Relaxed structures from a DFT study of the aqueous equilibrium [TaO(OH)3(H2O)2] + C4H7NO4 ⇌ [Ta(C4H5NO4)(OH)3] + 3 H2O; ligand, in any protonation state: L-aspartate

They can include metastable forms and fragments. Learned potentials proposed many of the starting structures.

A dissolved species (4 C, 12 H, 1 N, 9 O and 1 Ta atoms, singlet), relaxed in B3LYP-D4 in a continuum of water:
27
pbc="F F F"
Ta -1.547 -0.877 -1.393
N 2.388 0.187 0.899
C 1.362 1.013 1.606
C 0.886 2.158 0.716
C 0.005 1.714 -0.441
O 0.001 0.444 -0.683
O -0.652 2.541 -1.09
C 0.223 0.083 2.081
O 0.477 -1.153 2.129
O -0.868 0.623 2.374
H 3.238 0.728 0.695
H 2.001 -0.163 0.009
H 1.854 1.425 2.499
H 1.75 2.707 0.305
H 0.322 2.88 1.32
O -0.555 -2.343 -0.003
O -0.149 -1.537 -2.577
O -2.408 -0.417 0.268
O -2.913 -2.087 -1.988
O -2.129 0.625 -2.451
H 2.645 -0.632 1.465
H -0.203 -1.968 0.856
H 0.154 -2.892 -0.375
H 0.764 -1.786 -2.377
H -2.007 -0.102 1.107
H -2.906 -2.66 -2.77
H -1.732 1.487 -2.18

A dissolved species (4 C, 10 H, 1 N, 8 O and 1 Ta atoms, singlet), relaxed in B3LYP-D4 in a continuum of water:
24
pbc="F F F"
Ta -0.145 -1.172 1.484
N 0.905 1.915 -0.449
C -0.378 1.556 -1.126
C -0.165 0.457 -2.175
C 0.25 -0.937 -1.711
O -0.238 -1.372 -0.588
O 0.962 -1.633 -2.435
C -1.46 1.2 -0.094
O -1.056 0.683 1.024
O -2.635 1.409 -0.374
H 0.786 2.736 0.159
H 1.624 2.155 -1.145
H -0.719 2.453 -1.657
H 0.563 0.807 -2.92
H -1.122 0.325 -2.707
O -1.792 -2.199 1.407
O 0.876 -2.764 1.913
O 1.595 -0.25 1.076
O -0.345 -0.559 3.299
H 1.272 1.119 0.15
H -2.143 -2.698 0.656
H 1.841 -2.755 1.995
H 2.314 -0.729 0.637
H -0.79 0.253 3.581

A dissolved species (4 C, 8 H, 1 N, 7 O and 1 Ta atoms, singlet), relaxed in B3LYP-D4 in a continuum of water:
21
pbc="F F F"
Ta 0.92 0.895 -0.985
N 0.769 -1.029 0.265
C -0.661 -1.345 0.478
C -1.235 -0.508 1.627
C -1.088 1.002 1.501
O -0.299 1.462 0.568
O -1.682 1.751 2.272
C -1.395 -1.043 -0.835
O -0.808 -0.14 -1.57
O -2.452 -1.587 -1.128
H 1.258 -0.945 1.163
H 1.225 -1.8 -0.232
H -0.798 -2.408 0.719
H -2.302 -0.739 1.76
H -0.733 -0.799 2.565
O 2.365 1.581 0.073
O 0.456 2.338 -2.145
O 2.023 -0.117 -2.152
H 2.317 1.93 0.976
H -0.309 2.494 -2.72
H 2.43 -0.994 -2.198

A dissolved species (4 C, 10 H, 1 N, 8 O and 1 Ta atoms, singlet), relaxed in B3LYP-D4 in a continuum of water:
24
pbc="F F F"
Ta -0.159 -0.282 -1.313
N 0.901 0.86 0.426
C 0.955 0.003 1.626
C -0.394 0.001 2.352
C -1.609 -0.397 1.53
O -1.482 -0.448 0.228
O -2.679 -0.639 2.078
C 1.338 -1.393 1.136
O 1.032 -1.612 -0.108
O 1.863 -2.223 1.871
H 1.853 1.093 0.129
H 0.447 1.75 0.649
H 1.725 0.353 2.328
H -0.592 1.017 2.734
H -0.345 -0.657 3.231
O -1.671 0.008 -2.554
O 1.325 0.357 -2.343
O -0.251 -2.035 -2.187
O -0.807 1.948 -1.295
H -2.03 -0.79 -2.97
H 1.887 1.141 -2.26
H 0.335 -2.702 -1.798
H -1.511 2.038 -1.961
H -0.131 2.608 -1.528

A dissolved species with 12 outer waters (4 C, 32 H, 1 N, 19 O and 1 Ta atoms, singlet), relaxed in B3LYP-D4 in a continuum of water:
57
pbc="F F F"
Ta -0.026 0.321 -0.432
N 0.141 -1.796 0.415
C -1.136 -2.5 0.187
C -2.175 -2.123 1.25
C -2.447 -0.638 1.426
O -1.687 0.206 0.798
O -3.359 -0.262 2.168
C -1.622 -2.119 -1.216
O -1.179 -0.967 -1.632
O -2.382 -2.834 -1.86
H 0.386 -1.793 1.419
H 0.887 -2.324 -0.071
H -0.996 -3.59 0.216
H -3.131 -2.622 1.038
H -1.838 -2.499 2.23
O 0.842 1.098 1.1
O -0.679 1.774 -1.487
O 1.575 -0.036 -1.39
H 0.494 1.088 2.044
H -0.806 1.735 -2.485
H 2.417 -0.53 -1.17
O -2.03 4.05 1.669
H -2.439 3.715 0.837
H -1.062 4.041 1.486
O 1.038 -1.596 3.268
H 0.555 -0.769 3.475
H 1.885 -1.273 2.898
O 2.006 -3.507 -1.115
H 2.724 -2.848 -1.035
H 1.624 -3.372 -2.014
O -0.036 1.01 3.583
H 0.498 1.529 4.203
H -0.954 1.408 3.611
O 3.738 -1.338 -0.616
H 3.7 -0.997 0.314
H 4.596 -1.066 -0.976
O 0.803 -3.15 -3.601
H 1.233 -3.649 -4.312
H 0.892 -2.204 -3.862
O -0.931 1.49 -4.096
H -0.212 0.824 -4.228
H -0.664 2.264 -4.614
O 1.066 -0.416 -4.08
H 1.84 -0.206 -4.625
H 1.339 -0.23 -3.151
O -2.495 2.056 3.488
H -2.361 2.784 2.829
H -2.922 1.329 2.985
O 0.723 3.927 1.144
H 0.926 4.322 0.283
H 0.852 2.963 1.016
O -3.075 2.96 -0.66
H -2.25 2.533 -0.984
H -3.294 3.621 -1.334
O 3.158 -0.32 1.825
H 3.802 0.223 2.304
H 2.449 0.299 1.537

A dissolved species with 12 outer waters (4 C, 32 H, 1 N, 19 O and 1 Ta atoms, singlet), relaxed in B3LYP-D4 in a continuum of water:
57
pbc="F F F"
Ta -0.869 0.139 -1.656
N -0.706 -1.444 -0.033
C -2.041 -2.034 0.201
C -2.878 -1.146 1.129
C -3.053 0.299 0.689
O -2.392 0.705 -0.347
O -3.803 1.052 1.32
C -2.708 -2.202 -1.171
O -2.254 -1.387 -2.082
O -3.603 -3.017 -1.364
H -0.31 -1.085 0.852
H -0.071 -2.2 -0.328
H -1.953 -3.027 0.662
H -3.879 -1.582 1.264
H -2.41 -1.126 2.126
O 0.18 1.443 -0.735
O -1.541 1.119 -3.141
O 0.601 -0.785 -2.48
H -0.134 2.087 -0.015
H -2.211 0.937 -3.817
H 1.16 -0.321 -3.19
O 2.458 0.457 0.604
H 1.695 0.834 0.112
H 2.659 -0.372 0.107
O 0.045 -3.439 -3.252
H 0.224 -2.488 -3.081
H 0.701 -3.701 -3.915
O 4.261 2.211 -0.572
H 5.012 1.701 -0.913
H 3.713 1.557 -0.074
O 2.694 -1.802 -0.952
H 1.991 -1.466 -1.557
H 3.487 -1.892 -1.503
O -0.594 3.091 1.115
H -1.489 3.401 0.906
H -0.688 2.581 1.966
O 2.062 0.544 -4.177
H 2.937 0.147 -4.31
H 2.213 1.331 -3.585
O 2.197 2.588 -2.414
H 1.462 2.274 -1.846
H 2.991 2.504 -1.836
O -0.702 1.646 3.392
H -1.615 1.378 3.66
H -0.236 0.818 3.12
O -3.295 0.928 4.041
H -3.765 1.635 4.51
H -3.643 0.955 3.121
O 0.651 3.016 5.362
H 1.015 3.798 4.921
H 0.17 2.529 4.65
O 0.905 -3.976 -0.634
H 0.583 -3.941 -1.562
H 1.683 -3.382 -0.647
O 0.656 -0.516 2.435
H 1.416 -0.188 1.894
H 1.022 -1.188 3.029

A dissolved species with 12 outer waters (4 C, 36 H, 1 N, 21 O and 1 Ta atoms, singlet), relaxed in B3LYP-D4 in a continuum of water:
63
pbc="F F F"
Ta -0.437 1.227 -1.92
N 3.243 1.844 1.235
C 2.114 2.71 1.687
C 1.904 3.899 0.751
C 1.221 3.573 -0.567
O 1.053 2.321 -0.813
O 0.853 4.485 -1.325
C 0.858 1.847 1.905
O 1.012 0.593 1.91
O -0.227 2.455 2.07
H 4.117 2.383 1.189
H 3.099 1.395 0.301
H 2.407 3.099 2.674
H 2.869 4.386 0.537
H 1.293 4.654 1.265
O 0.123 -0.329 -0.444
O 1.154 0.503 -2.822
O -1.56 1.786 -0.402
O -1.685 0.102 -2.774
O -0.672 2.821 -2.973
H 3.39 1.075 1.902
H 0.361 0.007 0.459
H 0.849 -0.99 -0.664
H 2.019 0.502 -2.352
H -1.189 2.082 0.453
H -1.691 -0.876 -3.069
H -0.214 3.617 -2.612
O -1.59 -2.372 -3.485
H -0.609 -2.448 -3.538
H -1.858 -2.944 -2.723
O -2.464 1.185 3.148
H -1.643 1.592 2.783
H -2.935 0.845 2.354
O -0.183 -1.801 2.74
H 0.187 -0.921 2.505
H -0.76 -1.627 3.523
O -1.893 -1.983 0.552
H -1.279 -1.427 0.027
H -1.401 -2.065 1.404
O -3.546 0.245 0.703
H -3.087 -0.626 0.72
H -2.882 0.83 0.262
O -4.466 0.031 -2.005
H -4.335 0.066 -1.034
H -3.555 0.114 -2.349
O 1.147 -3.697 1.209
H 1.841 -4.126 1.733
H 0.694 -3.084 1.834
O 3.362 0.272 -1.15
H 4.278 0.186 -1.453
H 3.066 -0.642 -0.933
O 2.02 -2.107 -0.824
H 1.758 -2.775 -0.141
H 1.793 -2.452 -1.713
O 1.155 -2.175 -3.456
H 1.689 -2.354 -4.245
H 1.165 -1.191 -3.339
O -1.935 -0.999 4.683
H -1.546 -0.702 5.52
H -2.133 -0.166 4.177
O -2.363 -3.896 -1.327
H -1.782 -4.661 -1.2
H -2.174 -3.296 -0.563

A dissolved species with 12 outer waters (4 C, 36 H, 1 N, 21 O and 1 Ta atoms, singlet), relaxed in B3LYP-D4 in a continuum of water:
63
pbc="F F F"
Ta -2.128 0.696 -0.278
N 2.109 2.117 0.842
C 1.297 2.704 1.952
C 0.43 3.857 1.451
C -0.671 3.407 0.508
O -0.654 2.152 0.218
O -1.513 4.205 0.067
C 0.474 1.599 2.657
O 0.843 0.395 2.498
O -0.509 1.96 3.338
H 2.268 2.795 0.06
H 1.624 1.316 0.418
H 2.01 3.098 2.692
H 1.048 4.613 0.942
H -0.039 4.363 2.305
O -0.792 -0.745 0.7
O -0.855 0.39 -1.775
O -2.669 0.973 1.564
O -3.367 -0.666 -0.733
O -3.091 2.161 -1.095
H 3.036 1.776 1.176
H -0.171 -0.418 1.401
H -0.354 -1.475 0.181
H 0.075 0.118 -1.604
H -2.066 1.238 2.286
H -3.437 -1.27 -1.541
H -2.733 3.05 -0.87
O -1.05 -3.178 2.846
H -0.145 -3.286 2.473
H -1.024 -2.325 3.306
O -3.056 -3.111 0.916
H -2.332 -3.067 1.585
H -3.135 -2.208 0.552
O 0.038 2.814 -2.861
H -0.329 1.975 -2.497
H 0.206 2.628 -3.797
O 1.755 -0.539 -1.239
H 1.352 -1.438 -1.244
H 2.357 -0.513 -1.997
O -1.602 -0.689 -4.16
H -0.831 -1.153 -4.519
H -1.285 -0.276 -3.317
O -1.964 -4.119 -1.336
H -2.401 -3.881 -0.473
H -2.008 -5.084 -1.408
O 0.326 -2.765 -0.667
H -0.424 -3.32 -0.988
H 0.734 -3.248 0.087
O 1.469 -3.511 1.702
H 2.04 -2.701 1.659
H 2.05 -4.245 1.949
O 2.251 3.7 -1.483
H 1.478 3.364 -2.004
H 3.027 3.498 -2.027
O -3.407 -2.264 -2.806
H -2.763 -1.79 -3.387
H -2.901 -3.015 -2.42
O 2.773 -1.136 1.372
H 2.566 -0.957 0.428
H 2.121 -0.562 1.845
O 4.555 0.948 1.776
H 5.283 0.968 1.137
H 4.112 0.078 1.637
